Relaxed structures from a DFT study of SiMe2(NMe2)2 adsorbed on TiN(111), with a full layer of O in the places of the next N

They can include metastable forms and reference structures, such as a clean host or a free molecule. Learned potentials proposed many of the starting structures, and made any amorphous part.

A slab (C6H18N38O24SiTi48), relaxed in r2SCAN+rVV10 with the first 48 atoms held:
135
Lattice="10.3475 0 0 -5.1737 8.9612 0 0 0 30" pbc="T T F"
O 1.725 0 5
O 6.898 0 5
O -0.862 1.494 5
O 4.311 1.494 5
O 1.725 2.987 5
O 6.898 2.987 5
O -0.862 4.481 5
O 4.311 4.481 5
O -3.449 5.974 5
O 1.725 5.974 5
O -0.862 7.468 5
O 4.311 7.468 5
Ti 3.449 0 5.95
Ti 8.623 0 5.95
Ti 0.862 1.494 5.95
Ti 6.036 1.494 5.95
Ti -1.725 2.987 5.95
Ti 3.449 2.987 5.95
Ti 0.862 4.481 5.95
Ti 6.036 4.481 5.95
Ti -1.725 5.974 5.95
Ti 3.449 5.974 5.95
Ti -4.311 7.468 5.95
Ti 0.862 7.468 5.95
N 0 0 7.17
N 5.174 0 7.17
N 2.587 1.494 7.17
N 7.761 1.494 7.17
N 0 2.987 7.17
N 5.174 2.987 7.17
N -2.587 4.481 7.17
N 2.587 4.481 7.17
N 0 5.974 7.17
N 5.174 5.974 7.17
N -2.587 7.468 7.17
N 2.587 7.468 7.17
Ti 1.725 0 8.389
Ti 6.898 0 8.389
Ti -0.862 1.494 8.389
Ti 4.311 1.494 8.389
Ti 1.725 2.987 8.389
Ti 6.898 2.987 8.389
Ti -0.862 4.481 8.389
Ti 4.311 4.481 8.389
Ti -3.449 5.974 8.389
Ti 1.725 5.974 8.389
Ti -0.862 7.468 8.389
Ti 4.311 7.468 8.389
N 8.629 0.002 9.614
N 0.861 1.488 9.616
N 6.038 1.495 9.618
N -1.716 2.974 9.596
N 3.457 3.001 9.595
N 0.862 4.482 9.618
N 6.036 4.487 9.614
N -1.727 5.98 9.614
N 3.454 5.978 9.613
N -4.31 7.471 9.606
N 0.847 7.469 9.596
N -1.729 8.958 9.616
Ti 2.608 1.534 10.784
Ti 7.786 1.495 10.84
Ti -0.009 2.969 10.834
Ti 5.165 3.01 10.83
Ti -2.561 4.444 10.782
Ti 2.611 4.487 10.829
Ti -0.011 5.996 10.837
Ti 2.543 7.473 10.781
Ti -0.012 8.946 10.83
Ti 5.201 6.022 10.875
Ti -2.637 7.471 10.878
Ti -5.145 8.921 10.88
N 1.749 0.044 12.021
N -3.414 5.926 12.006
N 4.253 7.477 12.007
N 6.892 -0.001 12.065
N -0.864 1.498 12.065
N 4.311 1.505 12.057
N 1.733 2.994 12.058
N 6.91 2.986 12.062
N -0.86 4.473 12.066
N 4.313 4.484 12.054
N 1.717 5.983 12.059
N -0.858 7.469 12.06
Ti 3.412 0.005 13.198
Ti 0.883 1.465 13.207
Ti 6.061 4.531 13.199
Ti -1.757 5.977 13.21
Ti 3.481 6.021 13.195
Ti 3.472 8.936 13.216
Ti 6.046 1.506 13.331
Ti 3.452 2.999 13.348
Ti 0.868 4.495 13.332
Ti -1.717 3.006 13.364
Ti 0.874 7.483 13.356
O 5.179 0.004 14.239
O 2.587 1.508 14.241
O 7.755 1.502 14.242
O 0.001 2.995 14.245
O 5.166 2.986 14.241
O 2.593 4.481 14.245
O 0.008 5.977 14.243
O 7.756 4.486 14.262
O 5.198 6.027 14.293
O 2.588 7.465 14.25
O -2.581 7.448 14.384
O 5.17 8.959 14.41
Ti -4.286 7.495 14.99
H 3.371 0.945 16.192
H 4.641 4.67 16.253
H 3.379 6.58 16.333
H 1.201 1.673 16.354
H 6.376 4.66 16.54
H -1.33 8.242 16.49
C 3.24 0.102 16.866
C 5.424 5.032 16.917
N 5.405 6.516 16.928
N -3.371 8.691 16.9
H -1.877 5.91 16.953
C 4.009 6.972 17.132
H 3.94 8.06 17.104
H -0.06 0.745 17.152
C 1.009 0.955 17.151
H 3.586 0.391 17.869
H 5.247 4.64 17.926
Si -3.694 7.292 17.92
C -2.215 6.181 17.959
H 1.285 1.406 18.113
H 3.627 6.618 18.096
H -2.443 5.258 18.495
H -1.381 6.668 18.468
C -4.317 7.745 19.612
H 5.151 8.389 19.569
H 5.764 6.849 20.179
H -3.544 8.272 20.176

A slab (C6H18N38O24SiTi48), relaxed in r2SCAN+rVV10 with the first 48 atoms held:
135
Lattice="10.3475 0 0 -5.1737 8.9612 0 0 0 30" pbc="T T F"
O 1.725 0 5
O 6.898 0 5
O -0.862 1.494 5
O 4.311 1.494 5
O 1.725 2.987 5
O 6.898 2.987 5
O -0.862 4.481 5
O 4.311 4.481 5
O -3.449 5.974 5
O 1.725 5.974 5
O -0.862 7.468 5
O 4.311 7.468 5
Ti 3.449 0 5.95
Ti 8.623 0 5.95
Ti 0.862 1.494 5.95
Ti 6.036 1.494 5.95
Ti -1.725 2.987 5.95
Ti 3.449 2.987 5.95
Ti 0.862 4.481 5.95
Ti 6.036 4.481 5.95
Ti -1.725 5.974 5.95
Ti 3.449 5.974 5.95
Ti -4.311 7.468 5.95
Ti 0.862 7.468 5.95
N 0 0 7.17
N 5.174 0 7.17
N 2.587 1.494 7.17
N 7.761 1.494 7.17
N 0 2.987 7.17
N 5.174 2.987 7.17
N -2.587 4.481 7.17
N 2.587 4.481 7.17
N 0 5.974 7.17
N 5.174 5.974 7.17
N -2.587 7.468 7.17
N 2.587 7.468 7.17
Ti 1.725 0 8.389
Ti 6.898 0 8.389
Ti -0.862 1.494 8.389
Ti 4.311 1.494 8.389
Ti 1.725 2.987 8.389
Ti 6.898 2.987 8.389
Ti -0.862 4.481 8.389
Ti 4.311 4.481 8.389
Ti -3.449 5.974 8.389
Ti 1.725 5.974 8.389
Ti -0.862 7.468 8.389
Ti 4.311 7.468 8.389
N 8.629 0.001 9.614
N 0.862 1.488 9.616
N 6.038 1.497 9.617
N -1.717 2.976 9.595
N 3.456 3.001 9.595
N 0.864 4.482 9.617
N 6.035 4.488 9.614
N -1.726 5.98 9.613
N 3.455 5.977 9.615
N -4.311 7.469 9.607
N 0.85 7.469 9.595
N -1.729 8.958 9.615
Ti 2.608 1.533 10.785
Ti 7.784 1.497 10.832
Ti -0.01 2.97 10.828
Ti 5.163 3.011 10.828
Ti -2.566 4.447 10.784
Ti 2.612 4.484 10.83
Ti -0.006 5.994 10.832
Ti 2.547 7.469 10.787
Ti -0.008 8.945 10.822
Ti 5.2 6.022 10.884
Ti -2.635 7.472 10.874
Ti -5.146 8.921 10.878
N 1.747 0.043 12.025
N -3.425 5.936 12.021
N 4.268 7.471 12.026
N -0.863 1.501 12.058
N 4.311 1.509 12.054
N 1.736 2.992 12.058
N 6.907 2.986 12.056
N -0.859 4.471 12.057
N 4.31 4.478 12.06
N 1.717 5.981 12.059
N -0.853 7.471 12.052
N 1.717 8.958 12.058
Ti 3.42 0.014 13.198
Ti 0.887 1.474 13.211
Ti 6.062 4.513 13.207
Ti -1.754 5.975 13.195
Ti 3.463 6.011 13.204
Ti 3.469 8.938 13.204
Ti 6.046 1.503 13.324
Ti 0.863 4.497 13.329
Ti -1.717 3.008 13.356
Ti 3.451 2.994 13.374
Ti 0.869 7.484 13.359
O 5.182 0.004 14.234
O 2.591 1.496 14.248
O 7.752 1.507 14.224
O -0.004 2.994 14.237
O 5.167 2.977 14.237
O -2.585 4.482 14.248
O 2.58 4.47 14.239
O 0.008 5.978 14.234
O 2.583 7.473 14.25
O 10.329 0.03 14.402
O 5.159 5.946 14.388
O -2.547 7.469 14.351
Ti -4.302 7.468 14.79
H 3.129 6.726 16.299
H 8.166 0.005 16.383
H 9.124 1.483 16.446
H -2.39 6.093 16.414
H -2.167 8.462 16.617
H 1.586 0.539 16.838
H 6.461 5.289 16.905
N -3.994 7.415 16.882
H 4.017 5.37 16.97
C 8.585 0.75 17.056
C -3.239 6.145 17.097
C 3.591 6.346 17.213
C -3.104 8.579 17.161
H 7.753 1.265 17.551
H 2.792 6.191 17.944
Si 4.839 7.493 17.947
N 9.456 0.134 18.05
H -2.865 6.098 18.123
H -2.886 8.646 18.233
H 0.253 1.868 18.459
C -0.349 1.108 18.976
H 9.187 1.634 19.495
H 5.541 5.83 19.634
C 5.403 6.912 19.63
H 0.278 0.632 19.73
H -4.013 7.364 19.979
H 4.627 7.148 20.362

A slab (C6H18N38O24SiTi48), relaxed in r2SCAN+rVV10 with the first 48 atoms held:
135
Lattice="10.3475 0 0 -5.1737 8.9612 0 0 0 30" pbc="T T F"
O 1.725 0 5
O 6.898 0 5
O -0.862 1.494 5
O 4.311 1.494 5
O 1.725 2.987 5
O 6.898 2.987 5
O -0.862 4.481 5
O 4.311 4.481 5
O -3.449 5.974 5
O 1.725 5.974 5
O -0.862 7.468 5
O 4.311 7.468 5
Ti 3.449 0 5.95
Ti 8.623 0 5.95
Ti 0.862 1.494 5.95
Ti 6.036 1.494 5.95
Ti -1.725 2.987 5.95
Ti 3.449 2.987 5.95
Ti 0.862 4.481 5.95
Ti 6.036 4.481 5.95
Ti -1.725 5.974 5.95
Ti 3.449 5.974 5.95
Ti -4.311 7.468 5.95
Ti 0.862 7.468 5.95
N 0 0 7.17
N 5.174 0 7.17
N 2.587 1.494 7.17
N 7.761 1.494 7.17
N 0 2.987 7.17
N 5.174 2.987 7.17
N -2.587 4.481 7.17
N 2.587 4.481 7.17
N 0 5.974 7.17
N 5.174 5.974 7.17
N -2.587 7.468 7.17
N 2.587 7.468 7.17
Ti 1.725 0 8.389
Ti 6.898 0 8.389
Ti -0.862 1.494 8.389
Ti 4.311 1.494 8.389
Ti 1.725 2.987 8.389
Ti 6.898 2.987 8.389
Ti -0.862 4.481 8.389
Ti 4.311 4.481 8.389
Ti -3.449 5.974 8.389
Ti 1.725 5.974 8.389
Ti -0.862 7.468 8.389
Ti 4.311 7.468 8.389
N 3.45 0.002 9.61
N 8.623 0.003 9.612
N 0.863 1.495 9.612
N 6.037 1.495 9.612
N -1.724 2.989 9.607
N 3.449 2.988 9.604
N 0.862 4.482 9.612
N 6.037 4.482 9.612
N -1.724 5.975 9.612
N 3.45 5.976 9.61
N -4.31 7.468 9.604
N 0.863 7.471 9.604
Ti 2.593 1.503 10.824
Ti 7.767 1.506 10.827
Ti -0.009 2.99 10.821
Ti 5.164 2.99 10.815
Ti -2.58 4.475 10.823
Ti 2.593 4.476 10.821
Ti 0.006 5.987 10.815
Ti 5.178 5.984 10.822
Ti -2.595 7.471 10.823
Ti 2.578 7.471 10.822
Ti -5.167 8.955 10.813
Ti 0.005 8.957 10.822
N -0.868 1.505 12.063
N 4.309 1.499 12.058
N 1.73 2.99 12.054
N 6.911 2.989 12.064
N -0.868 4.474 12.065
N 4.309 4.481 12.057
N -3.449 5.981 12.055
N 1.724 5.982 12.056
N -0.857 7.47 12.059
N 4.316 7.47 12.057
N -3.449 8.959 12.058
N 1.724 8.96 12.058
Ti 3.454 0.014 13.293
Ti 8.631 0.003 13.277
Ti 0.873 1.496 13.266
Ti 6.034 1.502 13.271
Ti 3.454 2.999 13.327
Ti 0.872 4.498 13.269
Ti 6.034 4.494 13.264
Ti -1.715 5.992 13.28
Ti 3.457 5.983 13.291
Ti -4.305 7.481 13.326
Ti 0.868 7.48 13.332
Ti -1.722 2.998 13.411
O 2.587 1.5 14.234
O 7.763 1.493 14.233
O 0.003 2.989 14.225
O 5.17 2.991 14.229
O -2.587 4.485 14.235
O 2.587 4.479 14.234
O 0.003 5.979 14.23
O 5.173 5.982 14.228
O -2.591 7.467 14.236
O 2.583 7.469 14.235
O -5.173 8.958 14.229
O 0.001 8.958 14.234
H 0.142 1.797 16.362
H 5.79 2.067 16.383
H 0.127 4.147 16.446
H 5.711 4.291 16.354
H 6.671 5.767 16.537
H 6.759 0.738 16.998
H 9.144 0.854 17.01
H -1.295 5.03 17.02
N -1.444 2.94 17.126
C 6.032 5.046 17.07
C -0.604 1.754 17.16
C -0.662 4.161 17.204
C 6.252 1.663 17.284
H 5.14 5.588 17.41
H 5.452 1.404 17.981
H -0.058 1.65 18.112
Si 7.425 2.868 18.076
H -0.168 4.294 18.183
N 6.717 4.433 18.189
H -2.584 6.175 18.799
C 7.091 5.4 19.198
H 6.201 5.912 19.586
H 8.132 1.231 19.776
C 7.854 2.288 19.804
H -2.756 4.918 20.036
H 8.698 2.831 20.235
H 7.003 2.387 20.481

A slab (C6H18N38O24SiTi48), relaxed in rev-vdW-DF2 with the first 48 atoms held:
135
Lattice="10.362 0 0 -5.181 8.9737 0 0 0 30.042" pbc="T T F"
O 1.727 0 5.007
O 6.908 0 5.007
O -0.863 1.496 5.007
O 4.317 1.496 5.007
O 1.727 2.991 5.007
O 6.908 2.991 5.007
O -0.863 4.487 5.007
O 4.317 4.487 5.007
O -3.454 5.982 5.007
O 1.727 5.982 5.007
O -0.863 7.479 5.007
O 4.317 7.479 5.007
Ti 3.454 0 5.958
Ti 8.635 0 5.958
Ti 0.863 1.496 5.958
Ti 6.045 1.496 5.958
Ti -1.727 2.991 5.958
Ti 3.454 2.991 5.958
Ti 0.863 4.487 5.958
Ti 6.045 4.487 5.958
Ti -1.727 5.982 5.958
Ti 3.454 5.982 5.958
Ti -4.317 7.479 5.958
Ti 0.863 7.479 5.958
N 0 0 7.18
N 5.181 0 7.18
N 2.591 1.496 7.18
N 7.772 1.496 7.18
N 0 2.991 7.18
N 5.181 2.991 7.18
N -2.591 4.487 7.18
N 2.591 4.487 7.18
N 0 5.982 7.18
N 5.181 5.982 7.18
N -2.591 7.479 7.18
N 2.591 7.479 7.18
Ti 1.727 0 8.401
Ti 6.908 0 8.401
Ti -0.863 1.496 8.401
Ti 4.317 1.496 8.401
Ti 1.727 2.991 8.401
Ti 6.908 2.991 8.401
Ti -0.863 4.487 8.401
Ti 4.317 4.487 8.401
Ti -3.454 5.982 8.401
Ti 1.727 5.982 8.401
Ti -0.863 7.479 8.401
Ti 4.317 7.479 8.401
N 8.641 0.002 9.627
N 0.862 1.49 9.629
N 6.046 1.497 9.631
N -1.718 2.979 9.609
N 3.462 3.005 9.609
N 0.863 4.489 9.631
N 6.045 4.493 9.627
N -1.729 5.988 9.627
N 3.459 5.986 9.626
N -4.316 7.482 9.619
N 0.848 7.479 9.609
N -1.731 8.971 9.629
Ti 2.611 1.534 10.8
Ti -0.008 2.976 10.849
Ti 5.174 3.012 10.845
Ti -2.565 4.452 10.799
Ti 2.611 4.492 10.844
Ti 2.548 7.483 10.798
Ti -0.01 8.96 10.845
Ti 7.794 1.498 10.854
Ti -0.01 6.002 10.852
Ti 5.207 6.027 10.885
Ti -2.637 7.481 10.889
Ti -5.155 8.936 10.891
N 1.749 0.04 12.039
N -3.422 5.94 12.024
N 4.264 7.487 12.025
N 6.903 -0.001 12.08
N -0.865 1.5 12.079
N 4.318 1.506 12.072
N 1.735 2.998 12.073
N 6.919 2.99 12.077
N -0.862 4.48 12.081
N 4.319 4.49 12.068
N 1.72 5.991 12.075
N -0.86 7.479 12.075
Ti 3.417 0.007 13.217
Ti 0.887 1.469 13.224
Ti 6.071 4.535 13.216
Ti -1.759 5.982 13.229
Ti 3.483 6.028 13.214
Ti 3.472 8.947 13.234
Ti 6.053 1.506 13.349
Ti 0.869 4.5 13.349
Ti -1.719 3.007 13.379
Ti 3.458 3.004 13.361
Ti 0.871 7.492 13.372
O 5.185 0.002 14.266
O 2.59 1.508 14.265
O 7.768 1.502 14.27
O 0.001 2.996 14.273
O 5.174 2.992 14.268
O 2.598 4.487 14.272
O 7.765 4.492 14.287
O 0.006 5.986 14.272
O 5.206 6.037 14.317
O 2.593 7.475 14.277
O -2.585 7.459 14.413
O 5.178 8.972 14.435
Ti -4.294 7.507 15.027
H 3.345 0.988 16.244
H 4.639 4.666 16.29
H 1.153 1.683 16.416
H 3.365 6.598 16.391
H -1.333 8.291 16.535
H 6.387 4.658 16.578
C 3.23 0.134 16.922
C 5.428 5.03 16.959
H -1.867 5.926 16.957
N 5.405 6.518 16.98
N -3.386 8.714 16.964
H -0.092 0.728 17.235
C 0.981 0.956 17.222
C 4.006 6.97 17.203
H 3.935 8.066 17.205
H 3.584 0.427 17.93
H 5.249 4.628 17.974
C -2.196 6.184 17.977
Si -3.692 7.291 17.976
H 1.261 1.419 18.187
H 3.624 6.587 18.167
H -2.412 5.246 18.51
H -1.354 6.675 18.487
C -4.293 7.711 19.697
H 5.181 8.358 19.683
H 5.815 6.796 20.253
H -3.504 8.233 20.26

A slab (C6H18N38O24SiTi48), relaxed in vdW-DF2 with the first 48 atoms held:
135
Lattice="10.6041 0 0 -5.3021 9.1834 0 0 0 30.744" pbc="T T F"
O 1.768 0 5.124
O 7.069 0 5.124
O -0.883 1.531 5.124
O 4.418 1.531 5.124
O 1.768 3.061 5.124
O 7.069 3.061 5.124
O -0.883 4.592 5.124
O 4.418 4.592 5.124
O -3.535 6.122 5.124
O 1.768 6.122 5.124
O -0.883 7.653 5.124
O 4.418 7.653 5.124
Ti 3.534 0 6.098
Ti 8.837 0 6.098
Ti 0.883 1.531 6.098
Ti 6.186 1.531 6.098
Ti -1.768 3.061 6.098
Ti 3.534 3.061 6.098
Ti 0.883 4.592 6.098
Ti 6.186 4.592 6.098
Ti -1.768 6.122 6.098
Ti 3.534 6.122 6.098
Ti -4.418 7.653 6.098
Ti 0.883 7.653 6.098
N 0 0 7.348
N 5.302 0 7.348
N 2.651 1.531 7.348
N 7.953 1.531 7.348
N 0 3.061 7.348
N 5.302 3.061 7.348
N -2.651 4.592 7.348
N 2.651 4.592 7.348
N 0 6.122 7.348
N 5.302 6.122 7.348
N -2.651 7.653 7.348
N 2.651 7.653 7.348
Ti 1.768 0 8.597
Ti 7.069 0 8.597
Ti -0.883 1.531 8.597
Ti 4.418 1.531 8.597
Ti 1.768 3.061 8.597
Ti 7.069 3.061 8.597
Ti -0.883 4.592 8.597
Ti 4.418 4.592 8.597
Ti -3.535 6.122 8.597
Ti 1.768 6.122 8.597
Ti -0.883 7.653 8.597
Ti 4.418 7.653 8.597
N -1.758 3.049 9.827
N 3.542 3.074 9.827
N -4.417 7.656 9.837
N 0.868 7.654 9.827
N 8.84 0.001 9.851
N 0.883 1.527 9.853
N 6.187 1.531 9.858
N 0.883 4.593 9.858
N 6.187 4.595 9.85
N -1.768 6.125 9.851
N 3.537 6.125 9.85
N -1.77 9.181 9.853
Ti 7.986 1.541 11.107
Ti 2.68 1.584 11.058
Ti -0.02 3.038 11.102
Ti 5.282 3.085 11.096
Ti -2.619 4.541 11.056
Ti 2.681 4.587 11.095
Ti -0.008 6.156 11.105
Ti 5.338 6.185 11.146
Ti 2.592 7.657 11.055
Ti -0.01 9.156 11.098
Ti -2.72 7.654 11.153
Ti -5.265 9.125 11.155
N 1.796 0.052 12.304
N 4.419 4.593 12.349
N -3.496 6.067 12.29
N 4.352 7.661 12.291
N -0.885 1.534 12.36
N 4.415 1.544 12.35
N 1.779 3.066 12.352
N 7.084 3.062 12.356
N -0.887 4.58 12.362
N 1.759 6.135 12.353
N -0.88 7.654 12.356
N 1.76 9.176 12.36
Ti 0.901 1.491 13.519
Ti 6.206 4.651 13.51
Ti -1.808 6.135 13.525
Ti 3.577 6.17 13.507
Ti -1.813 9.178 13.511
Ti 3.567 9.156 13.528
Ti 6.194 1.542 13.62
Ti 0.89 4.606 13.62
Ti -1.762 3.082 13.784
Ti 3.535 3.068 13.758
Ti 0.897 7.668 13.774
O 2.655 1.549 14.582
O 7.955 1.551 14.582
O -0.011 3.068 14.587
O 5.283 3.062 14.58
O 2.664 4.582 14.582
O 7.95 4.59 14.605
O 0.015 6.137 14.582
O 5.336 6.188 14.636
O 2.647 7.649 14.595
O 0.011 9.176 14.581
O -2.669 7.633 14.729
O 5.309 9.161 14.751
Ti -4.401 7.675 15.369
H 3.42 0.934 16.637
H 4.756 4.84 16.711
H 1.217 1.681 16.804
H 3.462 6.794 16.804
H 6.489 4.83 17.022
H -1.407 8.457 16.97
C 3.298 0.107 17.331
C 5.532 5.201 17.383
N 5.516 6.712 17.391
N -3.464 8.914 17.387
H -1.964 6.076 17.513
H -0.037 0.761 17.628
C 1.03 0.98 17.616
C 4.093 7.172 17.608
H 4.031 8.26 17.6
H 3.656 0.417 18.323
H 5.342 4.813 18.392
Si -3.825 7.499 18.411
C -2.332 6.366 18.502
H 1.306 1.453 18.568
H 3.714 6.801 18.567
H -2.578 5.452 19.049
H -1.513 6.859 19.03
C -4.474 7.95 20.124
H 5.265 8.614 20.085
H 5.839 7.05 20.674
H -3.693 8.451 20.703
